Relaxed structures from a DFT study of these cases:
- butylphosphonic acid adsorbed on a disordered RuO2 layer on Ru(0001), with 3.8 OH per nm² (a model of ruthenium's native oxide)
- the reaction OH* + BuPO3H2 → O2P(OH)Bu* + H2O (BuPO3H2 = butylphosphonic acid) on a disordered RuO2 layer on Ru(0001), with 3.8 OH per nm² (a model of ruthenium's native oxide)
- the reaction BuPO3H2 → O2P(OH)Bu* + H* (by O-H scission; BuPO3H2 = butylphosphonic acid) on a disordered RuO2 layer on Ru(0001), with 3.8 OH per nm² (a model of ruthenium's native oxide)

They can include metastable forms and reference structures, such as a clean host or a free molecule. Learned potentials proposed many of the starting structures, and made any amorphous part.

A slab (C4H17O38PRu91, net moment 2.3 μB), relaxed in r2SCAN+rVV10 with the first 25 atoms held:
151
Lattice="13.485 0 0 -6.7425 11.6784 0 0 0 32.5" pbc="T T F"
Ru 1.348 0.779 6
Ru 4.045 0.779 6
Ru 6.742 0.779 6
Ru 9.44 0.779 6
Ru 12.136 0.779 6
Ru 0 3.114 6
Ru 2.697 3.114 6
Ru 5.394 3.114 6
Ru 8.091 3.114 6
Ru 10.788 3.114 6
Ru -1.348 5.45 6
Ru 1.348 5.45 6
Ru 4.045 5.45 6
Ru 6.742 5.45 6
Ru 9.44 5.45 6
Ru -2.697 7.786 6
Ru 0 7.786 6
Ru 2.697 7.786 6
Ru 5.394 7.786 6
Ru 8.091 7.786 6
Ru -4.045 10.121 6
Ru -1.348 10.121 6
Ru 1.348 10.121 6
Ru 4.045 10.121 6
Ru 6.742 10.121 6
Ru 5.389 1.564 8.021
Ru 1.342 3.898 8.021
Ru 4.034 3.901 8.041
Ru 9.43 3.884 8.011
Ru -2.68 6.232 8.031
Ru -0.018 6.246 8.028
Ru 2.732 6.239 8.048
Ru 1.356 8.568 8.031
Ru 6.747 8.553 8.031
Ru -5.371 10.913 8.032
Ru -2.705 10.886 8.036
Ru 0.007 1.533 8.063
Ru 8.098 1.548 8.062
Ru 10.775 1.549 8.063
Ru 2.665 1.565 8.067
Ru -1.36 3.894 8.052
Ru 6.745 3.888 8.058
Ru 5.411 6.22 8.085
Ru 8.074 6.245 8.063
Ru -4.042 8.538 8.055
Ru -1.356 8.564 8.062
Ru 4.081 8.588 8.076
Ru -0.006 10.889 8.056
Ru 2.711 10.888 8.102
Ru 5.385 10.913 8.062
Ru 9.433 5.423 10.039
Ru 1.346 5.53 10.016
Ru 6.811 10.26 10.039
Ru 6.684 0.749 10.099
Ru 4.037 0.879 10.089
Ru 5.403 3.09 10.1
Ru 8.083 3.057 10.112
Ru 10.738 3.097 10.05
Ru -0.029 3.19 10.061
Ru 2.601 3.166 10.135
Ru 6.77 5.367 10.145
Ru -2.684 7.717 10.146
Ru -0.005 7.799 10.107
Ru 2.777 7.794 10.1
Ru 1.246 10.031 10.142
Ru -3.977 10.051 10.109
Ru 1.299 0.843 10.246
Ru 12.154 0.819 10.161
Ru 9.432 0.854 10.198
Ru -1.299 5.431 10.155
Ru 4.098 5.461 10.156
Ru 5.433 7.705 10.191
Ru 8.162 7.778 10.171
Ru -1.307 10.126 10.159
Ru 4.249 10.062 10.283
O 2.6 10.766 11.385
O -0.591 4.242 11.755
O -2.75 9.916 11.848
O 8.895 2.165 11.949
O 9.459 5.073 11.939
O 6.585 0.543 12.017
O 4.017 1.347 11.954
O 1.177 6.091 11.973
O 2.248 3.495 12.098
O 2.986 7.96 12.077
O 1.299 1.105 12.242
O 11.905 1.186 12.191
O 5.687 7.415 12.152
O 8.356 7.629 12.202
O 5.075 10.043 12.221
Ru 4.119 3.29 12.329
O 6.868 4.83 12.271
Ru 6.803 8.954 12.286
Ru 6.528 11.429 12.289
Ru -3.885 11.564 12.292
O 4.135 5.303 12.358
Ru 6.867 2.429 12.45
Ru -0.297 7.5 12.627
Ru -2.182 5.488 12.667
Ru 1.683 9.367 12.656
O -5.373 10.379 12.682
Ru -3.085 8.089 12.766
Ru -0.811 10.434 12.782
Ru 0.844 4.559 13.138
Ru 2.634 6.45 13.24
Ru 8.251 5.815 13.287
O 10.982 3.705 13.359
O 5.341 2.703 13.515
Ru 5.719 5.912 13.485
O -1.423 8.681 13.594
O -0.571 5.842 13.735
Ru 12.054 2.126 13.831
Ru 9.308 2.75 13.784
O -3.406 6.462 13.826
O 1.27 7.824 13.802
O 0.757 10.55 13.792
O -2.37 11.343 13.835
O 0.124 3.031 14.04
H 4.651 0.567 14.059
H 7.755 0.712 14.102
O 7.655 1.682 14.215
O 12.903 0.291 14.376
O 8.402 4.225 14.354
O 4.248 6.953 14.43
O -3.977 9.037 14.382
O 6.935 9.111 14.539
O 2.234 4.93 14.603
H 7.014 7.623 14.705
H 5.483 11.375 14.726
O 7.116 6.621 14.75
O 10.54 1.89 14.9
O 5.495 4.654 14.904
H -5.953 11.524 15.068
P -5.178 9.503 15.171
H 6.354 4.482 15.324
H 4.159 6.547 15.304
H 1.783 5.265 15.39
O -5.142 11.053 15.421
H -2.649 7.369 16.061
H -2.456 9.864 16.186
H -1.018 7.853 16.479
H 8.575 7.688 16.648
C -2.05 7.854 16.834
C -5.056 8.761 16.801
C -2.525 9.276 17.106
H 7.458 8.889 17.29
H -2.099 7.241 17.739
C -3.942 9.363 17.675
H -1.854 9.753 17.827
H -4.187 10.408 17.875
H -3.974 8.841 18.637

A slab (H6O35Ru91, net moment 3.9 μB), relaxed in r2SCAN+rVV10 with the first 25 atoms held:
132
Lattice="13.485 0 0 -6.7425 11.6784 0 0 0 32.5" pbc="T T F"
Ru 1.348 0.779 6
Ru 4.045 0.779 6
Ru 6.742 0.779 6
Ru 9.44 0.779 6
Ru 12.136 0.779 6
Ru 0 3.114 6
Ru 2.697 3.114 6
Ru 5.394 3.114 6
Ru 8.091 3.114 6
Ru 10.788 3.114 6
Ru -1.348 5.45 6
Ru 1.348 5.45 6
Ru 4.045 5.45 6
Ru 6.742 5.45 6
Ru 9.44 5.45 6
Ru -2.697 7.786 6
Ru 0 7.786 6
Ru 2.697 7.786 6
Ru 5.394 7.786 6
Ru 8.091 7.786 6
Ru -4.045 10.121 6
Ru -1.348 10.121 6
Ru 1.348 10.121 6
Ru 4.045 10.121 6
Ru 6.742 10.121 6
Ru 5.386 1.56 8.03
Ru 1.338 3.899 8.026
Ru 4.035 3.901 8.041
Ru 9.432 3.879 8.013
Ru -2.68 6.225 8.022
Ru -0.018 6.245 8.035
Ru -4.043 8.545 8.04
Ru 1.354 8.567 8.036
Ru 6.744 8.559 8.016
Ru -5.374 10.916 8.038
Ru -2.701 10.889 8.039
Ru 0.005 1.538 8.068
Ru 8.099 1.547 8.066
Ru 10.782 1.544 8.072
Ru 2.667 1.566 8.073
Ru -1.36 3.895 8.057
Ru 6.745 3.881 8.062
Ru 2.73 6.236 8.053
Ru 5.411 6.208 8.074
Ru 8.074 6.237 8.054
Ru -1.345 8.57 8.05
Ru 4.073 8.59 8.067
Ru -0.001 10.893 8.059
Ru 2.714 10.888 8.103
Ru 5.393 10.913 8.069
Ru 9.44 5.419 10.034
Ru 1.345 5.527 10.029
Ru 6.684 0.754 10.112
Ru 4.034 0.871 10.102
Ru 5.386 3.088 10.107
Ru 8.093 3.057 10.113
Ru 10.741 3.093 10.057
Ru -0.031 3.188 10.075
Ru 2.603 3.169 10.137
Ru 6.774 5.36 10.147
Ru -2.688 7.738 10.086
Ru 5.43 7.696 10.144
Ru -0.015 7.797 10.114
Ru 2.777 7.793 10.101
Ru 8.167 7.781 10.126
Ru 1.25 10.029 10.147
Ru -3.991 10.065 10.104
Ru 6.825 10.253 10.063
Ru 1.31 0.83 10.218
Ru 12.166 0.811 10.183
Ru 9.433 0.851 10.201
Ru -1.302 5.44 10.168
Ru 4.103 5.455 10.16
Ru -1.3 10.127 10.157
Ru 4.257 10.05 10.284
O 2.611 10.768 11.384
O -0.589 4.277 11.769
O -2.718 9.889 11.818
O 6.576 0.573 12.037
O 3.989 1.312 11.978
O 8.88 2.187 11.951
O 9.506 5.118 11.952
O 1.193 6.093 11.997
O 5.699 7.389 12.044
O 2.241 3.473 12.102
O 8.46 7.66 12.122
O 2.992 7.961 12.073
O 11.893 1.109 12.204
Ru 6.824 8.925 12.243
O 5.081 9.958 12.234
O 1.295 1.016 12.252
Ru 4.113 3.273 12.343
O 6.885 4.801 12.283
Ru -3.915 11.508 12.347
O 4.158 5.29 12.4
Ru 6.524 11.36 12.379
Ru 6.854 2.472 12.457
Ru -2.99 8.043 12.629
Ru -2.15 5.511 12.709
Ru -0.271 7.497 12.677
Ru 1.695 9.373 12.667
Ru -0.802 10.444 12.787
O -5.399 10.261 12.908
Ru 0.861 4.555 13.152
O 10.997 3.684 13.31
Ru 8.251 5.871 13.252
Ru 2.669 6.451 13.253
Ru 5.792 5.987 13.484
O 5.335 2.749 13.556
O -1.428 8.708 13.59
Ru 12.064 2.098 13.815
Ru 9.313 2.793 13.774
O -0.539 5.836 13.786
O -3.39 6.547 13.816
O 1.304 7.833 13.821
O 0.77 10.564 13.793
O -2.447 11.258 13.86
O 0.117 3.023 14.031
H 7.742 0.776 14.123
H 4.54 0.473 14.15
O 7.647 1.746 14.229
O 8.432 4.296 14.34
O 7.136 7.056 14.314
O 12.903 0.299 14.383
O 4.282 6.988 14.423
O 2.274 4.913 14.598
H 5.494 11.431 14.82
O 10.541 1.921 14.885
H 6.388 4.175 15.02
O 5.668 4.826 14.986
H 4.227 6.593 15.306
H 1.847 5.231 15.405

A slab (C4H15O37PRu91, net moment 4 μB), relaxed in r2SCAN+rVV10 with the first 25 atoms held:
148
Lattice="13.485 0 0 -6.7425 11.6784 0 0 0 32.5" pbc="T T F"
Ru 1.348 0.779 6
Ru 4.045 0.779 6
Ru 6.742 0.779 6
Ru 9.44 0.779 6
Ru 12.136 0.779 6
Ru 0 3.114 6
Ru 2.697 3.114 6
Ru 5.394 3.114 6
Ru 8.091 3.114 6
Ru 10.788 3.114 6
Ru -1.348 5.45 6
Ru 1.348 5.45 6
Ru 4.045 5.45 6
Ru 6.742 5.45 6
Ru 9.44 5.45 6
Ru -2.697 7.786 6
Ru 0 7.786 6
Ru 2.697 7.786 6
Ru 5.394 7.786 6
Ru 8.091 7.786 6
Ru -4.045 10.121 6
Ru -1.348 10.121 6
Ru 1.348 10.121 6
Ru 4.045 10.121 6
Ru 6.742 10.121 6
Ru 5.375 1.552 8.031
Ru 1.348 3.897 8.028
Ru 6.738 3.882 8.039
Ru 9.438 3.878 8.007
Ru -2.673 6.232 8.014
Ru -0.017 6.245 8.035
Ru 2.728 6.238 8.049
Ru 8.082 6.249 8.036
Ru -4.046 8.55 8.049
Ru 1.357 8.567 8.039
Ru 6.739 8.556 8.024
Ru -5.379 10.914 8.04
Ru -2.704 10.895 8.047
Ru 0.003 1.54 8.065
Ru 8.099 1.538 8.061
Ru 10.782 1.544 8.073
Ru 2.677 1.567 8.08
Ru -1.357 3.892 8.052
Ru 4.035 3.899 8.051
Ru 5.402 6.229 8.059
Ru -1.347 8.571 8.054
Ru 4.08 8.583 8.086
Ru -0.005 10.886 8.059
Ru 2.713 10.888 8.103
Ru 5.392 10.911 8.074
Ru 9.457 5.434 10.008
Ru 1.338 5.524 10.028
Ru 6.674 0.753 10.109
Ru 4.031 0.878 10.141
Ru 5.447 3.068 10.099
Ru 8.085 3.051 10.092
Ru 10.743 3.094 10.056
Ru -0.027 3.183 10.07
Ru 4.099 5.442 10.143
Ru 6.788 5.382 10.072
Ru -2.694 7.737 10.092
Ru -0.012 7.795 10.115
Ru 2.773 7.781 10.116
Ru 8.157 7.775 10.14
Ru 1.245 10.028 10.148
Ru -4.001 10.073 10.111
Ru 6.819 10.247 10.072
Ru 1.319 0.817 10.187
Ru 9.43 0.848 10.203
Ru 12.169 0.809 10.183
Ru 2.618 3.176 10.164
Ru -1.31 5.441 10.163
Ru 5.413 7.678 10.209
Ru -1.306 10.129 10.171
Ru 4.245 10.049 10.288
O 2.603 10.761 11.382
O -0.653 4.241 11.752
O -2.781 9.881 11.818
O 9.546 5.134 11.907
O 6.498 0.696 12.042
O 3.996 1.317 12.04
O 8.814 2.207 11.955
O 6.999 4.86 12.048
O 1.135 6.069 11.991
O 2.174 3.417 12.074
O 2.974 7.909 12.094
O 1.275 0.969 12.236
O 11.863 1.103 12.206
O 5.612 7.403 12.18
O 8.4 7.643 12.17
O 5.042 9.957 12.234
O 4.037 5.262 12.288
Ru 6.783 8.925 12.253
Ru 6.744 2.669 12.36
Ru 6.488 11.35 12.393
Ru -3.92 11.521 12.4
Ru 4.046 3.232 12.488
Ru -3.015 8.038 12.645
Ru 1.669 9.338 12.649
Ru -2.167 5.488 12.724
Ru -0.303 7.48 12.668
Ru -0.838 10.499 12.784
O -5.435 10.252 12.917
Ru 0.784 4.523 13.149
Ru 8.26 5.831 13.231
Ru 5.752 5.788 13.294
Ru 2.621 6.386 13.259
O 10.94 3.666 13.35
O 5.61 3.656 13.565
O -1.438 8.724 13.558
O 0.75 10.579 13.738
Ru 11.99 2.065 13.833
Ru 9.232 2.776 13.774
O -0.565 5.823 13.805
O -3.411 6.529 13.828
O 1.275 7.811 13.814
O -2.487 11.199 13.888
O 0.04 2.99 14.028
H 7.583 0.848 14.085
O 7.5 1.811 14.224
H 4.449 0.365 14.342
O 3.342 2.591 14.264
O 8.406 4.274 14.338
O 12.837 0.272 14.396
O 7.013 6.632 14.446
O 4.267 6.52 14.472
O 2.017 5.005 14.676
H 5.436 11.393 14.831
O 10.441 1.851 14.865
H 4.193 5.816 15.176
H 2.037 0.692 15.379
H 6.027 2.075 15.378
H 1.507 5.477 15.353
P 3.989 2.867 15.661
O 5.182 1.796 15.784
H 7.46 10.283 15.911
O 4.408 4.26 15.969
C 2.369 0.732 16.423
H 3.248 0.085 16.503
H 1.89 2.833 16.702
C 2.759 2.17 16.77
C -5.782 10.395 16.971
H 0.353 0.782 17.16
H -4.911 9.766 17.172
C 1.255 0.175 17.301
H 6.87 10.005 17.557
H 3.153 2.246 17.788
H 1.532 0.27 18.356

A slab (C4H15O37PRu91, net moment 2.3 μB), relaxed in r2SCAN+rVV10 with the first 25 atoms held:
148
Lattice="13.485 0 0 -6.7425 11.6784 0 0 0 32.5" pbc="T T F"
Ru 1.348 0.779 6
Ru 4.045 0.779 6
Ru 6.742 0.779 6
Ru 9.44 0.779 6
Ru 12.136 0.779 6
Ru 0 3.114 6
Ru 2.697 3.114 6
Ru 5.394 3.114 6
Ru 8.091 3.114 6
Ru 10.788 3.114 6
Ru -1.348 5.45 6
Ru 1.348 5.45 6
Ru 4.045 5.45 6
Ru 6.742 5.45 6
Ru 9.44 5.45 6
Ru -2.697 7.786 6
Ru 0 7.786 6
Ru 2.697 7.786 6
Ru 5.394 7.786 6
Ru 8.091 7.786 6
Ru -4.045 10.121 6
Ru -1.348 10.121 6
Ru 1.348 10.121 6
Ru 4.045 10.121 6
Ru 6.742 10.121 6
Ru 5.377 1.559 8.046
Ru 1.35 3.884 8.026
Ru 6.733 3.882 8.041
Ru 9.434 3.879 8.012
Ru -2.674 6.233 8.021
Ru -0.021 6.241 8.03
Ru 2.727 6.237 8.043
Ru 8.083 6.25 8.04
Ru 1.356 8.564 8.027
Ru 6.742 8.559 8.025
Ru -5.382 10.898 8.041
Ru -2.699 10.913 8.05
Ru -0.002 10.895 8.046
Ru 0 1.541 8.062
Ru 8.1 1.543 8.057
Ru 10.783 1.539 8.072
Ru 2.685 1.579 8.071
Ru -1.357 3.891 8.05
Ru 4.032 3.894 8.05
Ru 5.398 6.224 8.054
Ru -4.046 8.556 8.081
Ru -1.357 8.566 8.053
Ru 4.077 8.584 8.085
Ru 2.717 10.891 8.094
Ru 5.395 10.906 8.086
Ru 9.451 5.434 10.013
Ru 1.339 5.51 10.015
Ru 1.345 0.762 10.11
Ru 4.019 0.836 10.127
Ru 6.678 0.757 10.101
Ru 8.079 3.046 10.095
Ru 5.415 3.07 10.124
Ru 10.747 3.09 10.051
Ru -0.032 3.178 10.068
Ru 4.076 5.424 10.135
Ru 6.777 5.383 10.071
Ru -2.672 7.729 10.135
Ru -0.008 7.8 10.104
Ru 2.77 7.774 10.11
Ru 1.254 10.031 10.125
Ru -3.964 10.111 10.127
Ru -1.297 10.149 10.11
Ru 6.811 10.206 10.095
Ru 9.428 0.848 10.196
Ru 12.173 0.813 10.182
Ru 2.632 3.154 10.203
Ru -1.311 5.424 10.155
Ru 5.405 7.676 10.188
Ru 8.137 7.762 10.154
Ru 4.226 10.043 10.293
O 2.597 10.766 11.371
O -0.663 4.19 11.761
O 8.801 2.19 11.942
O 9.488 5.119 11.908
O 6.482 0.659 12.023
O 6.97 4.818 12.046
O 1.118 6.019 11.965
O -3.022 10.064 11.954
O 1.262 0.746 12.113
O 3.879 1.165 12.148
O 2.127 3.307 12.124
O 2.973 7.849 12.079
O 11.834 1.104 12.193
O 5.562 7.37 12.155
O 8.3 7.624 12.197
O 3.995 5.183 12.283
Ru 6.709 8.897 12.285
O 4.955 9.921 12.252
Ru 6.723 2.625 12.364
Ru 6.405 11.308 12.443
Ru 3.997 3.101 12.514
Ru -0.322 7.459 12.608
Ru -3.189 8.138 12.633
Ru 1.683 9.297 12.597
Ru -2.222 5.484 12.699
Ru -0.866 10.445 12.705
Ru -3.984 11.525 12.973
O -5.617 10.172 13.128
Ru 0.753 4.505 13.151
Ru 8.204 5.811 13.238
Ru 2.574 6.344 13.229
Ru 5.698 5.735 13.259
O 10.904 3.691 13.376
O -1.511 8.687 13.443
O 5.553 3.623 13.54
O 0.729 10.52 13.657
Ru 11.923 2.059 13.825
Ru 9.184 2.771 13.762
O -0.6 5.824 13.761
O -3.454 6.565 13.772
O 1.234 7.777 13.763
H 7.601 0.805 14.01
O 0.005 2.971 14.097
O -2.208 11.174 14.059
O 7.483 1.76 14.182
H 4.842 0.385 14.299
O 12.659 0.227 14.406
O 8.348 4.256 14.352
O 4.235 6.648 14.389
O 6.939 6.579 14.447
O 3.479 2.672 14.511
O 2.064 0.586 14.673
O 2.018 5.001 14.697
H 5.184 11.383 14.761
O 10.386 1.845 14.856
H 1.471 5.483 15.336
H 4.132 6.228 15.252
P 2.713 1.762 15.437
H 0.836 2.707 15.562
H 5.578 2.091 15.86
O 1.548 2.479 16.21
H 4.048 0.14 16.508
C 3.817 1.185 16.736
C 5.105 2.007 16.843
H 7.863 2.232 16.872
H 4.862 3.034 17.139
H 6.315 0.374 17.528
H 3.257 1.188 17.675
C 6.105 1.408 17.824
C 7.401 2.206 17.862
H 7.218 3.239 18.167
H 8.119 1.773 18.56
H 5.66 1.358 18.824

A slab (C4H15O37PRu91, net moment 1.6 μB), relaxed in r2SCAN+rVV10 with the first 25 atoms held:
148
Lattice="13.485 0 0 -6.7425 11.6784 0 0 0 32.5" pbc="T T F"
Ru 1.348 0.779 6
Ru 4.045 0.779 6
Ru 6.742 0.779 6
Ru 9.44 0.779 6
Ru 12.136 0.779 6
Ru 0 3.114 6
Ru 2.697 3.114 6
Ru 5.394 3.114 6
Ru 8.091 3.114 6
Ru 10.788 3.114 6
Ru -1.348 5.45 6
Ru 1.348 5.45 6
Ru 4.045 5.45 6
Ru 6.742 5.45 6
Ru 9.44 5.45 6
Ru -2.697 7.786 6
Ru 0 7.786 6
Ru 2.697 7.786 6
Ru 5.394 7.786 6
Ru 8.091 7.786 6
Ru -4.045 10.121 6
Ru -1.348 10.121 6
Ru 1.348 10.121 6
Ru 4.045 10.121 6
Ru 6.742 10.121 6
Ru 5.376 1.561 8.043
Ru 1.351 3.881 8.029
Ru 6.734 3.882 8.043
Ru 9.436 3.881 8.013
Ru -2.675 6.235 8.021
Ru -0.021 6.242 8.03
Ru 2.726 6.239 8.043
Ru 8.083 6.251 8.04
Ru 1.356 8.563 8.027
Ru 6.741 8.558 8.024
Ru -5.379 10.9 8.04
Ru -2.699 10.911 8.045
Ru -0.001 10.895 8.042
Ru 0.001 1.542 8.068
Ru 8.1 1.544 8.056
Ru 10.783 1.54 8.071
Ru 2.684 1.578 8.07
Ru -1.356 3.893 8.053
Ru 4.032 3.894 8.05
Ru 5.398 6.222 8.052
Ru -4.046 8.557 8.082
Ru -1.357 8.566 8.053
Ru 4.074 8.581 8.085
Ru 2.718 10.892 8.093
Ru 5.395 10.907 8.083
Ru 9.45 5.437 10.016
Ru 1.34 5.506 10.013
Ru 1.335 0.769 10.12
Ru 4.023 0.841 10.122
Ru 6.68 0.756 10.096
Ru 8.081 3.046 10.094
Ru 5.414 3.071 10.128
Ru 10.746 3.089 10.05
Ru -0.033 3.176 10.074
Ru 4.075 5.421 10.134
Ru 6.78 5.384 10.071
Ru -2.675 7.73 10.138
Ru -0.008 7.802 10.106
Ru 2.772 7.773 10.121
Ru 1.257 10.033 10.12
Ru -3.956 10.116 10.141
Ru -1.289 10.155 10.106
Ru 6.808 10.213 10.091
Ru 12.168 0.812 10.186
Ru 9.429 0.85 10.195
Ru 2.633 3.157 10.214
Ru -1.31 5.433 10.158
Ru 5.399 7.671 10.183
Ru 8.138 7.763 10.153
Ru 4.221 10.036 10.285
O 2.6 10.762 11.367
O -0.689 4.207 11.761
O 8.818 2.197 11.939
O 9.488 5.12 11.913
O 6.494 0.664 12.016
O 6.979 4.812 12.046
O 1.135 6.002 11.963
O -3.031 10.024 11.957
O 1.211 0.77 12.123
O 3.895 1.174 12.101
O 2.142 3.297 12.141
O 5.563 7.356 12.147
O 2.987 7.828 12.096
O 11.802 1.094 12.197
O 8.305 7.621 12.192
O 4.939 9.892 12.248
O 4.004 5.165 12.284
Ru 6.707 8.887 12.263
Ru 6.733 2.633 12.367
Ru 6.372 11.297 12.433
Ru 4.024 3.081 12.524
Ru -0.31 7.45 12.61
Ru -3.185 8.117 12.648
Ru 1.692 9.275 12.585
Ru -2.223 5.484 12.706
Ru -0.86 10.438 12.695
Ru -4.012 11.499 12.847
Ru 0.757 4.49 13.139
O -5.633 10.165 13.087
Ru 5.7 5.734 13.248
Ru 8.204 5.811 13.243
Ru 2.581 6.311 13.232
O 10.899 3.697 13.392
O -1.501 8.678 13.44
O 5.561 3.633 13.546
O 0.745 10.519 13.624
Ru 11.91 2.055 13.824
Ru 9.181 2.774 13.766
O -0.592 5.814 13.756
O -3.459 6.552 13.792
O 1.244 7.763 13.765
H 7.598 0.806 13.993
O -2.218 11.206 13.985
H 4.789 0.449 14.149
O 0.004 2.953 14.076
O 7.485 1.762 14.165
O 12.659 0.23 14.408
O 8.343 4.258 14.359
O 4.222 6.589 14.413
O 6.931 6.616 14.424
O 3.64 2.446 14.522
O 2.076 0.471 14.603
O 2.126 4.846 14.604
H 4.446 7.51 14.595
H 5.182 11.399 14.778
O 10.38 1.843 14.862
P 2.734 1.62 15.404
H 0.873 2.635 15.409
H 1.722 5.232 15.394
H 5.645 2.624 15.853
O 1.567 2.417 16.086
H 4.307 0.205 16.466
C 3.646 1.004 16.815
H 6.402 1.481 16.94
C 5.788 2.389 16.908
H 7.492 3.713 17.105
H 2.896 0.539 17.46
H 5.951 4.464 17.505
C 4.439 2.095 17.555
H 3.845 3.013 17.611
C 6.525 3.537 17.58
H 4.591 1.769 18.589
H 6.7 3.338 18.641
